Relaxed structures from a DFT study of Ge on C's site at the antiphase boundary on (110) in SiC (F-43m)

They can include metastable forms and reference structures, such as a clean host or a free molecule. Learned potentials proposed many of the starting structures, and made any amorphous part.

A guest at one site (C175GeSi176), relaxed in r2SCAN:
352
Lattice="6.1609 -8.7129 0 6.1609 8.7129 0 0 0 34.0665" pbc="T T T"
Ge 6.161 -5.236 0.683
Si 1.542 -1.976 0.671
Si 4.622 -1.976 0.672
Si 7.699 -1.976 0.672
Si 10.78 -1.976 0.671
C 3.085 -0.892 0.678
C 6.161 -0.891 0.678
C 9.236 -0.892 0.678
Si 1.76 2.219 0.67
Si 10.561 2.219 0.67
Si 4.656 2.375 0.671
Si 7.666 2.375 0.671
C 3.154 3.469 0.678
C 6.161 3.473 0.678
C 9.168 3.469 0.678
C 6.161 7.828 0.678
Si 6.161 -8.519 2.231
Si 3.074 -4.15 2.233
Si 9.247 -4.15 2.233
Si 6.161 0.195 2.234
C 4.627 1.284 2.213
C 7.695 1.284 2.213
Si 6.161 4.564 2.227
C 4.623 5.655 2.213
C 7.699 5.655 2.213
C 4.583 -3.008 2.257
C 7.738 -3.008 2.257
Si 3.103 0.169 2.256
Si 9.219 0.169 2.256
C 1.58 1.236 2.253
C 10.742 1.236 2.253
Si 6.161 -3.997 2.465
Si 4.622 2.38 3.747
Si 7.7 2.38 3.747
Si 4.616 -6.332 3.759
Si 7.706 -6.332 3.759
Si 1.539 -1.974 3.755
Si 4.603 -1.951 3.789
Si 7.718 -1.951 3.789
Si 10.783 -1.974 3.755
C 3.078 -0.887 3.821
C 6.161 -0.884 3.8
C 9.244 -0.887 3.821
C 3.081 3.47 3.784
C 6.161 3.47 3.781
C 9.241 3.47 3.784
C 6.161 7.825 3.791
C 6.161 -5.243 3.877
Si 6.161 -8.501 5.343
Si 3.081 -4.147 5.343
Si 9.24 -4.147 5.343
C 4.623 -3.067 5.285
C 7.699 -3.067 5.285
Si 6.161 0.217 5.346
C 1.537 1.296 5.277
C 4.619 1.296 5.267
C 7.703 1.296 5.267
C 10.784 1.296 5.277
Si 6.161 4.564 5.338
C 4.621 5.645 5.266
C 7.701 5.645 5.266
Si 6.161 -4.151 5.404
Si 3.075 0.218 5.354
Si 9.246 0.218 5.354
Si 4.621 -6.337 6.802
Si 7.7 -6.337 6.802
Si 1.54 -1.983 6.791
Si 4.62 -1.979 6.803
Si 7.702 -1.979 6.803
Si 10.782 -1.983 6.791
Si 4.62 2.375 6.792
Si 7.701 2.375 6.792
C 3.08 -0.886 6.929
C 6.161 -0.885 6.926
C 9.242 -0.886 6.929
C 3.081 3.468 6.923
C 6.161 3.467 6.921
C 9.241 3.468 6.923
C 6.161 7.823 6.921
C 6.161 -5.243 6.964
C 6.161 -4.555 8.435
C 3.08 -0.2 8.413
C 6.161 -0.198 8.411
C 9.241 -0.2 8.413
C 3.08 4.157 8.408
C 6.161 4.156 8.406
C 9.242 4.157 8.408
C 6.161 8.512 8.407
Si 4.621 -3.462 8.548
Si 7.7 -3.462 8.548
Si 1.541 0.892 8.542
Si 4.62 0.894 8.539
Si 7.701 0.894 8.539
Si 10.781 0.892 8.542
Si 4.62 5.25 8.537
Si 7.701 5.25 8.537
Si 6.161 -5.656 10
Si 3.08 -1.299 9.99
Si 6.161 -1.298 9.99
Si 9.242 -1.299 9.99
Si 3.08 3.057 9.987
Si 6.161 3.057 9.986
Si 9.242 3.057 9.987
Si 6.161 7.413 9.986
C 4.62 -2.379 10.067
C 7.702 -2.379 10.067
C 1.54 1.975 10.064
C 4.62 1.977 10.061
C 7.701 1.977 10.061
C 10.782 1.975 10.064
C 4.621 6.332 10.06
C 7.701 6.332 10.06
C 6.161 -4.558 11.545
C 3.08 -0.202 11.539
C 6.161 -0.201 11.538
C 9.242 -0.202 11.539
C 3.08 4.154 11.537
C 6.161 4.154 11.536
C 9.242 4.154 11.537
C 6.161 8.51 11.537
Si 4.621 -3.472 11.577
Si 7.701 -3.472 11.577
Si 1.54 0.883 11.575
Si 4.62 0.885 11.573
Si 7.701 0.885 11.573
Si 10.782 0.883 11.575
Si 4.621 5.24 11.572
Si 7.701 5.24 11.572
Si 6.161 -5.652 13.091
C 4.621 -2.382 13.106
C 7.701 -2.382 13.106
Si 3.081 -1.296 13.088
Si 6.161 -1.295 13.088
Si 9.241 -1.296 13.088
C 1.54 1.973 13.105
C 4.621 1.974 13.104
C 7.701 1.974 13.104
C 10.782 1.973 13.105
Si 3.08 3.061 13.087
Si 6.161 3.061 13.086
Si 9.242 3.061 13.087
C 4.621 6.33 13.103
C 7.701 6.33 13.103
Si 6.161 7.417 13.087
C 6.161 -4.56 14.631
Si 4.621 -3.471 14.637
Si 7.701 -3.471 14.637
C 3.08 -0.204 14.629
C 6.161 -0.203 14.629
C 9.241 -0.204 14.629
Si 1.54 0.885 14.636
Si 4.621 0.885 14.636
Si 7.701 0.885 14.636
Si 10.782 0.885 14.636
C 3.08 4.153 14.629
C 6.161 4.153 14.628
C 9.242 4.153 14.629
Si 4.621 5.241 14.635
Si 7.701 5.241 14.635
C 6.161 8.509 14.628
Si 6.161 -5.651 16.171
C 4.621 -2.382 16.171
C 7.701 -2.382 16.171
Si 3.081 -1.295 16.17
Si 6.161 -1.294 16.17
Si 9.241 -1.295 16.17
C 1.54 1.974 16.171
C 4.621 1.974 16.17
C 7.701 1.974 16.17
C 10.782 1.974 16.17
Si 3.08 3.062 16.17
Si 6.161 3.062 16.17
Si 9.242 3.062 16.17
C 4.621 6.33 16.17
C 7.701 6.33 16.17
Si 6.161 7.418 16.17
C 6.161 -4.56 17.712
Si 4.621 -3.471 17.705
Si 7.701 -3.471 17.705
C 3.081 -0.204 17.712
C 6.161 -0.203 17.712
C 9.241 -0.204 17.712
Si 1.54 0.885 17.705
Si 4.621 0.885 17.705
Si 7.701 0.885 17.705
Si 10.782 0.885 17.705
C 3.08 4.153 17.712
C 6.161 4.153 17.712
C 9.242 4.153 17.712
Si 4.621 5.241 17.705
Si 7.701 5.241 17.705
C 6.161 8.509 17.712
C 4.621 -2.383 19.236
C 7.701 -2.383 19.236
C 1.54 1.973 19.236
C 4.621 1.974 19.236
C 7.701 1.974 19.236
C 10.782 1.973 19.236
C 4.621 6.33 19.237
C 7.701 6.33 19.237
Si 6.161 -5.652 19.252
Si 3.081 -1.296 19.253
Si 6.161 -1.295 19.253
Si 9.241 -1.296 19.253
Si 3.08 3.061 19.253
Si 6.161 3.061 19.253
Si 9.242 3.061 19.253
Si 6.161 7.417 19.253
C 6.161 -4.559 20.8
Si 4.621 -3.472 20.766
Si 7.701 -3.472 20.766
C 3.08 -0.202 20.802
C 6.161 -0.202 20.802
C 9.241 -0.202 20.802
Si 1.54 0.884 20.766
Si 4.621 0.884 20.767
Si 7.701 0.884 20.767
Si 10.782 0.884 20.766
C 3.08 4.154 20.803
C 6.161 4.154 20.803
C 9.242 4.154 20.803
Si 4.621 5.24 20.767
Si 7.701 5.24 20.767
C 6.161 8.51 20.803
Si 6.161 -5.656 22.348
C 4.62 -2.38 22.276
C 7.701 -2.38 22.276
C 1.54 1.976 22.277
C 4.621 1.976 22.278
C 7.701 1.976 22.278
C 10.782 1.976 22.277
C 4.621 6.332 22.279
C 7.701 6.332 22.279
Si 3.08 -1.299 22.351
Si 6.161 -1.299 22.351
Si 9.241 -1.299 22.351
Si 3.08 3.057 22.352
Si 6.161 3.057 22.353
Si 9.242 3.057 22.352
Si 6.161 7.413 22.353
Si 4.621 -3.463 23.797
Si 7.701 -3.463 23.797
Si 1.54 0.893 23.798
Si 4.621 0.894 23.8
Si 7.701 0.894 23.8
Si 10.782 0.893 23.799
Si 4.62 5.25 23.801
Si 7.701 5.249 23.801
C 6.161 -4.556 23.921
C 3.08 -0.2 23.928
C 6.161 -0.199 23.929
C 9.241 -0.2 23.928
C 3.08 4.157 23.93
C 6.161 4.157 23.932
C 9.242 4.157 23.93
C 6.161 8.513 23.931
C 6.161 -5.243 25.402
C 3.08 -0.888 25.412
C 6.161 -0.887 25.413
C 9.241 -0.888 25.412
C 3.08 3.468 25.414
C 6.161 3.468 25.416
C 9.241 3.468 25.414
C 6.161 7.823 25.415
Si 4.621 -6.338 25.541
Si 7.701 -6.338 25.541
Si 1.54 -1.982 25.545
Si 4.62 -1.98 25.539
Si 7.701 -1.98 25.539
Si 10.781 -1.982 25.545
Si 4.621 2.375 25.545
Si 7.701 2.375 25.545
Si 6.161 -8.503 26.992
Si 3.081 -4.144 26.992
Si 6.161 -4.143 26.972
Si 9.241 -4.144 26.992
Si 3.08 0.211 26.989
Si 6.161 0.213 26.992
Si 9.241 0.211 26.989
Si 6.161 4.568 26.996
C 4.62 -3.062 27.06
C 7.701 -3.062 27.06
C 1.54 1.29 27.062
C 4.62 1.293 27.068
C 7.701 1.293 27.068
C 10.781 1.29 27.062
C 4.62 5.649 27.069
C 7.701 5.649 27.069
C 6.161 -5.244 28.504
C 3.079 -0.884 28.538
C 6.161 -0.884 28.541
C 9.242 -0.884 28.538
C 3.08 3.471 28.543
C 6.161 3.471 28.547
C 9.242 3.47 28.543
C 6.161 7.826 28.546
Si 4.622 -6.328 28.57
Si 7.699 -6.328 28.57
Si 1.54 -1.973 28.582
Si 4.619 -1.97 28.57
Si 7.702 -1.97 28.57
Si 10.782 -1.973 28.582
Si 4.62 2.385 28.581
Si 7.701 2.385 28.581
Si 6.161 -4.155 30.039
Si 6.161 -8.505 30.096
Si 3.081 -4.151 30.096
Si 9.24 -4.151 30.096
C 4.622 -3.064 30.097
C 7.699 -3.064 30.097
Si 3.075 0.214 30.085
Si 6.161 0.212 30.093
Si 9.246 0.214 30.085
C 1.537 1.299 30.104
C 4.619 1.298 30.114
C 7.702 1.298 30.114
C 10.784 1.299 30.104
Si 6.161 4.56 30.101
C 4.621 5.648 30.115
C 7.701 5.648 30.115
Si 4.616 -6.334 31.643
Si 7.706 -6.334 31.643
C 6.161 -5.241 31.56
Si 1.539 -1.975 31.647
Si 4.603 -1.952 31.614
Si 7.718 -1.952 31.614
Si 10.782 -1.975 31.647
C 3.078 -0.885 31.611
C 6.161 -0.883 31.632
C 9.244 -0.885 31.611
C 3.081 3.471 31.646
C 6.161 3.471 31.65
C 9.24 3.471 31.646
C 6.161 7.826 31.64
Si 4.622 2.378 31.655
Si 7.699 2.378 31.655
Si 6.161 -3.999 32.966
C 4.583 -3.008 33.149
C 7.739 -3.008 33.149
Si 6.161 -8.519 33.192
Si 3.074 -4.151 33.189
Si 9.248 -4.151 33.189
Si 3.103 0.168 33.167
Si 6.161 0.193 33.189
Si 9.219 0.168 33.167
C 1.579 1.236 33.154
C 10.742 1.236 33.154
C 4.627 1.284 33.193
C 7.695 1.284 33.193
Si 6.161 4.563 33.196
C 4.623 5.655 33.193
C 7.699 5.655 33.193

A guest at one site (C175GeSi176), relaxed in r2SCAN:
352
Lattice="6.1609 -8.7129 0 6.1609 8.7129 0 0 0 34.0665" pbc="T T T"
Si 4.621 -6.331 0.669
Si 7.701 -6.331 0.668
C 6.161 -5.242 0.676
Si 1.54 -1.975 0.669
Si 4.621 -1.974 0.669
Si 7.701 -1.974 0.669
Si 10.782 -1.974 0.669
C 3.081 -0.886 0.675
C 6.161 -0.885 0.676
C 9.242 -0.885 0.676
Si 4.621 2.382 0.669
Si 7.701 2.382 0.669
C 3.081 3.471 0.676
C 6.161 3.471 0.676
C 9.242 3.471 0.676
C 6.161 7.827 0.675
Si 6.161 -8.507 2.216
Si 3.081 -4.15 2.217
Si 6.161 -4.15 2.217
Si 9.242 -4.15 2.217
C 4.621 -3.063 2.2
C 7.701 -3.062 2.201
Si 3.08 0.206 2.216
Si 6.161 0.206 2.218
Si 9.242 0.206 2.218
C 1.54 1.293 2.198
C 4.621 1.293 2.201
C 7.701 1.293 2.201
C 10.782 1.293 2.201
Si 6.161 4.562 2.217
C 4.621 5.65 2.2
C 7.701 5.649 2.2
Si 4.621 -6.33 3.731
Si 7.701 -6.329 3.727
Si 1.54 -1.974 3.73
Si 4.621 -1.973 3.73
Si 7.701 -1.973 3.732
Si 10.782 -1.973 3.73
Si 4.621 2.383 3.731
Si 7.701 2.383 3.732
C 6.161 -5.243 3.766
C 3.081 -0.888 3.765
C 6.161 -0.887 3.768
C 9.242 -0.887 3.768
C 3.08 3.47 3.766
C 6.161 3.469 3.767
C 9.242 3.469 3.767
C 6.161 7.825 3.765
C 4.621 -3.066 5.241
C 7.701 -3.064 5.243
C 1.54 1.291 5.234
C 4.621 1.291 5.242
C 7.701 1.291 5.244
C 10.782 1.291 5.242
C 4.62 5.647 5.241
C 7.701 5.646 5.241
Si 6.161 -8.503 5.313
Si 3.081 -4.147 5.317
Si 6.161 -4.146 5.315
Si 9.241 -4.146 5.315
Si 3.08 0.21 5.313
Si 6.161 0.21 5.318
Si 9.242 0.21 5.318
Si 6.161 4.566 5.317
Si 4.621 -6.339 6.765
Si 7.701 -6.339 6.754
Si 1.54 -1.984 6.762
Si 4.621 -1.983 6.762
Si 7.701 -1.982 6.766
Si 10.782 -1.983 6.762
Si 4.62 2.374 6.765
Si 7.701 2.374 6.767
C 6.161 -5.245 6.892
C 3.081 -0.891 6.889
C 6.161 -0.889 6.896
C 9.242 -0.889 6.896
C 3.08 3.468 6.892
C 6.161 3.467 6.895
C 9.242 3.467 6.895
C 6.161 7.822 6.889
C 6.16 -4.554 8.374
C 3.081 -0.204 8.372
C 6.161 -0.2 8.381
C 9.241 -0.2 8.381
C 3.082 4.159 8.374
C 6.161 4.155 8.38
C 9.242 4.155 8.38
C 6.16 8.509 8.372
Si 4.62 -3.463 8.505
Si 7.701 -3.462 8.51
Si 1.54 0.888 8.485
Si 4.62 0.892 8.509
Si 7.701 0.893 8.513
Si 10.782 0.892 8.509
Si 4.621 5.25 8.505
Si 7.701 5.247 8.508
Si 6.162 -5.656 9.948
Si 3.082 -1.303 9.949
Si 3.08 3.057 9.948
Si 6.16 7.41 9.949
C 4.622 -2.383 10.028
C 7.701 -2.38 10.035
Si 6.161 -1.299 9.961
Si 9.241 -1.299 9.961
C 1.54 1.978 9.99
C 4.62 1.976 10.033
C 7.701 1.975 10.037
C 10.783 1.976 10.033
Si 6.161 3.055 9.96
Si 9.242 3.055 9.96
C 4.619 6.33 10.028
C 7.701 6.329 10.031
C 6.164 -4.564 11.502
Si 4.626 -3.48 11.536
Si 7.701 -3.474 11.547
C 3.079 -0.201 11.493
C 6.161 -0.2 11.513
C 9.241 -0.2 11.513
Si 1.54 0.89 11.488
Si 4.62 0.886 11.546
Si 10.782 0.886 11.546
C 3.078 4.149 11.502
C 6.16 4.15 11.512
C 9.243 4.15 11.512
Si 4.615 5.233 11.536
Si 7.701 5.235 11.543
C 6.162 8.512 11.493
Si 7.701 0.887 11.552
Si 3.098 -1.317 13.03
C 1.54 1.973 12.999
Si 6.144 7.396 13.03
Si 6.156 -5.649 13.059
C 4.623 -2.383 13.052
C 7.701 -2.381 13.08
Si 6.162 -1.294 13.063
Si 9.24 -1.294 13.063
C 4.622 1.974 13.086
C 7.701 1.974 13.089
C 10.781 1.974 13.086
Si 3.085 3.064 13.059
Si 6.162 3.065 13.071
Si 9.24 3.065 13.071
C 4.618 6.33 13.052
C 7.701 6.328 13.071
Si 1.54 0.731 14.396
C 6.121 -4.503 14.577
Si 7.701 -3.46 14.622
Si 4.598 -3.434 14.597
C 3.119 -0.259 14.571
C 6.163 -0.208 14.616
C 9.239 -0.208 14.616
Si 4.627 0.886 14.619
Si 7.701 0.884 14.626
Si 10.775 0.886 14.619
C 3.12 4.21 14.577
C 6.167 4.163 14.616
C 9.235 4.163 14.616
Si 4.643 5.279 14.597
Si 7.701 5.254 14.619
C 6.123 8.454 14.571
Si 5.94 -5.487 16.168
C 4.616 -2.376 16.168
C 7.701 -2.383 16.168
Si 3.079 -1.292 16.168
Si 6.16 -1.293 16.168
Si 9.243 -1.293 16.168
Ge 1.54 1.973 16.168
C 4.694 1.975 16.168
C 7.701 1.972 16.168
C 10.708 1.975 16.168
Si 6.197 3.069 16.168
Si 9.206 3.069 16.168
Si 3.302 3.226 16.168
C 4.625 6.337 16.168
C 7.701 6.337 16.168
Si 6.162 7.421 16.168
Si 7.701 -3.46 17.714
Si 4.598 -3.434 17.738
C 6.164 -0.208 17.719
C 9.239 -0.208 17.719
Si 4.627 0.886 17.716
Si 7.701 0.884 17.71
Si 10.775 0.886 17.716
C 6.167 4.162 17.72
C 9.235 4.162 17.72
Si 4.643 5.279 17.738
Si 7.701 5.254 17.717
C 6.121 -4.503 17.759
C 3.119 -0.259 17.765
C 3.12 4.21 17.759
C 6.123 8.454 17.765
Si 1.54 0.731 17.94
C 4.622 1.974 19.25
C 7.701 1.974 19.246
C 10.781 1.974 19.25
Si 6.156 -5.649 19.277
C 4.623 -2.383 19.284
C 7.701 -2.382 19.255
Si 3.098 -1.317 19.306
Si 6.162 -1.295 19.272
Si 9.24 -1.294 19.272
C 1.54 1.973 19.337
Si 3.085 3.064 19.277
Si 6.162 3.065 19.264
Si 9.24 3.065 19.264
C 4.618 6.33 19.284
C 7.701 6.328 19.264
Si 6.144 7.396 19.306
C 6.164 -4.564 20.833
Si 4.626 -3.48 20.8
Si 7.701 -3.474 20.789
C 3.079 -0.201 20.842
C 6.161 -0.2 20.822
C 9.241 -0.2 20.822
Si 1.54 0.889 20.848
Si 4.62 0.885 20.789
Si 7.701 0.886 20.784
Si 10.782 0.885 20.789
C 3.078 4.149 20.833
C 6.16 4.15 20.824
C 9.243 4.15 20.824
Si 4.615 5.233 20.8
Si 7.701 5.235 20.792
C 6.162 8.512 20.842
C 4.622 -2.383 22.308
C 7.701 -2.381 22.301
C 1.54 1.978 22.345
C 4.62 1.975 22.303
C 7.701 1.975 22.299
C 10.783 1.975 22.303
C 4.62 6.33 22.308
C 7.701 6.329 22.305
Si 6.162 -5.656 22.387
Si 3.082 -1.303 22.386
Si 6.161 -1.299 22.375
Si 9.241 -1.299 22.375
Si 3.08 3.057 22.387
Si 6.161 3.055 22.376
Si 9.242 3.055 22.376
Si 6.16 7.41 22.386
Si 4.62 -3.463 23.83
Si 7.701 -3.462 23.826
Si 4.62 0.892 23.826
Si 7.701 0.893 23.823
Si 10.782 0.892 23.826
Si 4.621 5.249 23.83
Si 7.701 5.247 23.827
Si 1.54 0.888 23.851
C 6.16 -4.555 23.961
C 3.081 -0.204 23.964
C 6.161 -0.2 23.954
C 9.241 -0.2 23.954
C 3.082 4.158 23.961
C 6.161 4.155 23.955
C 9.242 4.155 23.955
C 6.161 8.509 23.964
C 6.161 -5.245 25.444
C 3.081 -0.891 25.447
C 6.161 -0.889 25.439
C 9.242 -0.889 25.439
C 3.08 3.468 25.444
C 6.161 3.467 25.44
C 9.242 3.467 25.44
C 6.161 7.822 25.447
Si 4.621 -6.339 25.571
Si 7.701 -6.339 25.582
Si 1.54 -1.984 25.574
Si 4.621 -1.983 25.573
Si 7.701 -1.982 25.57
Si 10.782 -1.983 25.573
Si 4.62 2.374 25.571
Si 7.701 2.374 25.569
Si 6.161 -8.503 27.023
Si 3.081 -4.147 27.019
Si 6.161 -4.146 27.021
Si 9.241 -4.146 27.021
Si 3.08 0.21 27.023
Si 6.161 0.21 27.018
Si 9.242 0.21 27.018
Si 6.161 4.566 27.019
C 4.621 -3.066 27.095
C 7.701 -3.064 27.093
C 1.54 1.291 27.102
C 4.621 1.291 27.093
C 7.701 1.291 27.092
C 10.782 1.291 27.093
C 4.62 5.647 27.095
C 7.701 5.646 27.095
Si 4.621 -6.33 28.604
Si 7.701 -6.329 28.609
C 6.161 -5.243 28.57
Si 1.54 -1.974 28.605
Si 4.621 -1.973 28.605
Si 7.701 -1.973 28.604
Si 10.782 -1.973 28.605
C 3.081 -0.888 28.57
C 6.161 -0.887 28.568
C 9.242 -0.887 28.568
Si 4.621 2.383 28.604
Si 7.701 2.383 28.603
C 3.08 3.47 28.57
C 6.161 3.469 28.568
C 9.242 3.469 28.568
C 6.161 7.825 28.57
Si 6.161 -8.507 30.12
Si 3.081 -4.15 30.118
Si 6.161 -4.15 30.119
Si 9.242 -4.15 30.119
C 4.621 -3.063 30.136
C 7.701 -3.062 30.135
Si 3.08 0.206 30.12
Si 6.161 0.206 30.118
Si 9.242 0.207 30.118
C 1.54 1.293 30.138
C 4.621 1.293 30.135
C 7.701 1.294 30.134
C 10.782 1.293 30.135
Si 6.161 4.563 30.118
C 4.621 5.65 30.136
C 7.701 5.649 30.135
Si 4.621 -6.331 31.667
Si 7.701 -6.331 31.668
C 6.161 -5.242 31.66
Si 1.54 -1.975 31.667
Si 4.621 -1.974 31.667
Si 7.701 -1.974 31.666
Si 10.782 -1.974 31.667
C 3.081 -0.886 31.66
C 6.161 -0.885 31.659
C 9.242 -0.885 31.66
Si 4.621 2.382 31.667
Si 7.701 2.382 31.666
C 3.081 3.471 31.66
C 6.161 3.471 31.66
C 9.242 3.471 31.66
C 6.161 7.827 31.66
Si 6.161 -8.508 33.201
Si 3.081 -4.151 33.201
Si 6.161 -4.151 33.201
Si 9.242 -4.151 33.201
C 4.621 -3.063 33.201
C 7.701 -3.063 33.201
Si 3.081 0.205 33.201
Si 6.161 0.205 33.201
Si 9.242 0.205 33.201
C 1.54 1.293 33.201
C 4.621 1.293 33.201
C 7.701 1.293 33.201
C 10.782 1.293 33.201
Si 6.161 4.561 33.201
C 4.621 5.65 33.201
C 7.701 5.649 33.201
